Relaxed structures: P-3m1 Cs2PtC2(10-10) on P63mc ZnO(11-20)

1 cell of Cs2PtC2(10-10) on 1 of ZnO(11-20), with [0001] along [0001]; the film is strained by +0.1% and −0.7% in the plane and +0.6% along its normal. The learned potential PET-MAD placed the film on the substrate, for up to three pairs of terminations. DFT then relaxed up to 6 Å on each side of the interface, with the rest of the substrate held and the rest of the film rigid, and the same atoms of each slab alone.

The interface (10 C, 10 Cs, 28 O, 5 Pt and 28 Zn atoms), relaxed in r2SCAN+rVV10:
81
Lattice="5.2019 0 0 0 5.5981 0 0 0 60.48" pbc="T T F"
O 3.242 0.98 7.237
O 0.642 4.628 7.24
Zn 5.065 0.711 7.483
Zn 2.465 4.895 7.485
Zn 2.601 1.911 8.808
Zn 0 3.692 8.806
O 0.631 1.843 8.859
O 3.232 3.761 8.858
O 3.218 0.95 10.455
Zn 5.193 0.916 10.489
O 0.618 4.651 10.456
Zn 2.592 4.683 10.491
O 0.627 1.866 12.078
Zn 2.603 1.866 12.078
Zn 0.002 3.732 12.078
O 3.228 3.732 12.078
Zn 0.002 0.933 13.694
O 3.228 0.933 13.694
O 0.627 4.665 13.694
Zn 2.603 4.665 13.694
O 0.627 1.866 15.31
Zn 2.603 1.866 15.31
Zn 0.002 3.732 15.31
O 3.228 3.732 15.31
Zn 0.002 0.933 16.926
O 3.228 0.933 16.926
O 0.627 4.665 16.926
Zn 2.603 4.665 16.926
O 0.627 1.866 18.542
Zn 2.603 1.866 18.542
Zn 0.002 3.732 18.542
O 3.228 3.732 18.542
Zn 0.002 0.933 20.158
O 3.228 0.933 20.158
O 0.627 4.665 20.158
Zn 2.603 4.665 20.158
O 0.627 1.866 21.774
Zn 2.603 1.866 21.774
Zn 0.002 3.732 21.774
O 3.228 3.732 21.774
O 3.222 0.942 23.406
Zn 5.199 0.933 23.379
O 0.626 4.666 23.394
Zn 2.602 4.672 23.377
O 0.606 1.841 25.023
Zn 2.583 1.891 24.992
Zn 5.187 3.709 24.964
O 3.211 3.761 25.024
Zn 5.174 0.861 26.63
O 0.601 4.608 26.64
Zn 2.573 4.744 26.619
O 3.201 1.004 26.67
Zn 4.984 3.416 27.947
Zn 2.451 2.138 28.083
O 0.622 1.774 28.23
O 3.2 3.857 28.245
Cs 1.338 5.179 30.306
Pt 2.98 2.339 31.89
C 4.945 2.349 31.898
C 1.014 2.352 31.926
Cs 4.344 5.148 33.551
Cs 1.51 2.353 35.179
C 1.042 5.154 36.823
Pt 3.008 5.154 36.821
C 4.974 5.154 36.819
Cs 4.448 2.354 38.46
Cs 1.568 5.154 40.093
C 1.042 2.355 41.734
Pt 3.008 2.354 41.732
C 4.974 2.354 41.731
Cs 4.448 5.154 43.371
Cs 1.568 2.355 45.005
C 1.042 5.154 46.645
Pt 3.008 5.154 46.644
C 4.974 5.154 46.642
Cs 4.448 2.354 48.283
Cs 1.589 5.157 49.854
C 0.788 2.362 51.536
Pt 2.755 2.362 51.549
C 4.723 2.367 51.514
Cs 4.638 5.172 53.125

The strained slab of P-3m1 Cs2PtC2(10-10) alone (10 C, 10 Cs and 5 Pt atoms), relaxed in r2SCAN+rVV10:
25
Lattice="5.2019 0 0 0 5.5981 0 0 0 35.84" pbc="T T F"
Cs 1.43 5.182 6.556
C 0.039 2.38 8.078
C 1.309 2.381 8.098
Pt 3.274 2.381 8.092
Cs 4.441 5.175 9.8
Cs 1.591 2.37 11.357
C 1.103 5.165 13.019
Pt 3.069 5.165 13.017
C 5.036 5.165 13.015
Cs 4.509 2.366 14.656
Cs 1.63 5.165 16.289
C 1.103 2.366 17.93
Pt 3.069 2.366 17.928
C 5.036 2.366 17.927
Cs 4.509 5.165 19.567
Cs 1.63 2.366 21.201
C 1.103 5.165 22.841
Pt 3.069 5.165 22.84
C 5.036 5.165 22.838
Cs 4.509 2.366 24.479
Cs 1.651 5.169 26.05
C 0.85 2.373 27.732
Pt 2.817 2.374 27.745
C 4.785 2.378 27.709
Cs 4.7 5.183 29.32
